Relaxed crystal structures

InSeCl (P21/c), relaxed in r2SCAN+rVV10:
{"group": "P2_1/c", "cell": {"a": 6.666, "b": 7.504, "c": 6.893, "beta": 112.89}, "sites": [["In", "4e", -0.0279, 0.1257, 0.2659], ["Se", "4e", 0.2496, 0.6198, 0.9823], ["Cl", "4e", 0.2457, 0.1232, 0.0096]]}

InTeI (P21/c), relaxed in r2SCAN+rVV10:
{"group": "P2_1/c", "cell": {"a": 8.063, "b": 7.739, "c": 8.412, "beta": 116.94}, "sites": [["In", "4e", 0.0327, 0.1957, 0.3874], ["Te", "4e", 0.192, 0.6384, 0.9348], ["I", "4e", 0.3362, 0.1101, 0.1004]]}

GaTeI (Pnnm), relaxed in r2SCAN+rVV10:
{"group": "Pnnm", "cell": {"a": 6.153, "b": 16.376, "c": 4.128}, "sites": [["Ga", "4g", 0.4789, 0.3042, 0], ["Te", "4g", 0.2434, 0.1693, 0], ["I", "4g", 0.2279, 0.4272, 0]]}

GaTeI (Pnma), relaxed in r2SCAN+rVV10:
{"group": "Pbnm", "cell": {"a": 5.978, "b": 16.861, "c": 4.152}, "sites": [["Ga", "4c", 0.4601, 0.3077, 0.25], ["Te", "4c", 0.234, 0.1739, 0.25], ["I", "4c", 0.2223, 0.4319, 0.25]]}

AlTeI (Pnma), relaxed in r2SCAN+rVV10:
{"group": "Pbnm", "cell": {"a": 6, "b": 17.062, "c": 4.166}, "sites": [["Al", "4c", 0.4548, 0.3113, 0.25], ["Te", "4c", 0.2301, 0.1781, 0.25], ["I", "4c", 0.2278, 0.4339, 0.25]]}

AlSeI (Pnma), relaxed in r2SCAN+rVV10:
{"group": "Pbnm", "cell": {"a": 5.539, "b": 17.281, "c": 3.927}, "sites": [["Al", "4c", 0.456, 0.3081, 0.25], ["Se", "4c", 0.2206, 0.19, 0.25], ["I", "4c", 0.2268, 0.431, 0.25]]}

AlTeI (Pnma), relaxed in r2SCAN:
{"group": "Pbnm", "cell": {"a": 6.072, "b": 17.663, "c": 4.197}, "sites": [["Al", "4c", 0.4411, 0.3095, 0.25], ["Te", "4c", 0.2129, 0.1817, 0.25], ["I", "4c", 0.2222, 0.4292, 0.25]]}

GaSeI (I41/a), relaxed in r2SCAN:
{"group": "I4_1/a", "origin": 2, "cell": {"a": 18.769, "c": 9.657}, "sites": [["Ga", "16f", 0.15, 0.0334, 0.4996], ["Ga", "16f", 0.1571, 0.4512, 0.125], ["Se", "16f", 0.1355, 0.5003, 0.7444], ["Se", "16f", 0.17, 0.4202, 0.37], ["I", "16f", 0.0397, 0.0989, 0.5744], ["I", "16f", 0.0394, 0.3994, 0.056]]}

AlTeAt (Pnma), relaxed in r2SCAN:
{"group": "Pbnm", "cell": {"a": 6.087, "b": 18.088, "c": 4.229}, "sites": [["Al", "4c", 0.4377, 0.3085, 0.25], ["Te", "4c", 0.208, 0.184, 0.25], ["At", "4c", 0.2173, 0.4314, 0.25]]}

AlPoI (Pnma), relaxed in r2SCAN+rVV10:
{"group": "Pbnm", "cell": {"a": 6.121, "b": 17.139, "c": 4.264}, "sites": [["Al", "4c", 0.4569, 0.31, 0.25], ["Po", "4c", 0.2386, 0.1708, 0.25], ["I", "4c", 0.2256, 0.4317, 0.25]]}

AlPoAt (Pnma), relaxed in r2SCAN+rVV10:
{"group": "Pbnm", "cell": {"a": 6.152, "b": 17.47, "c": 4.293}, "sites": [["Al", "4c", 0.456, 0.3089, 0.25], ["Po", "4c", 0.2357, 0.1728, 0.25], ["At", "4c", 0.2215, 0.434, 0.25]]}

AlPoI (P21/c), relaxed in r2SCAN+rVV10:
{"group": "P2_1/c", "cell": {"a": 8.215, "b": 7.476, "c": 8.167, "beta": 116.8}, "sites": [["Al", "4e", 0.0534, 0.193, 0.411], ["Po", "4e", 0.1704, 0.6542, 0.9201], ["I", "4e", 0.3454, 0.1386, 0.1033]]}

AlPoI (Pmn21), relaxed in r2SCAN+rVV10:
{"group": "Pmn2_1", "cell": {"a": 4.263, "b": 8.578, "c": 6.111}, "sites": [["Al", "2a", 0, 0.12, 0.457], ["Po", "2a", 0, 0.8417, 0.2393], ["I", "2a", 0, 0.3627, 0.2245]]}
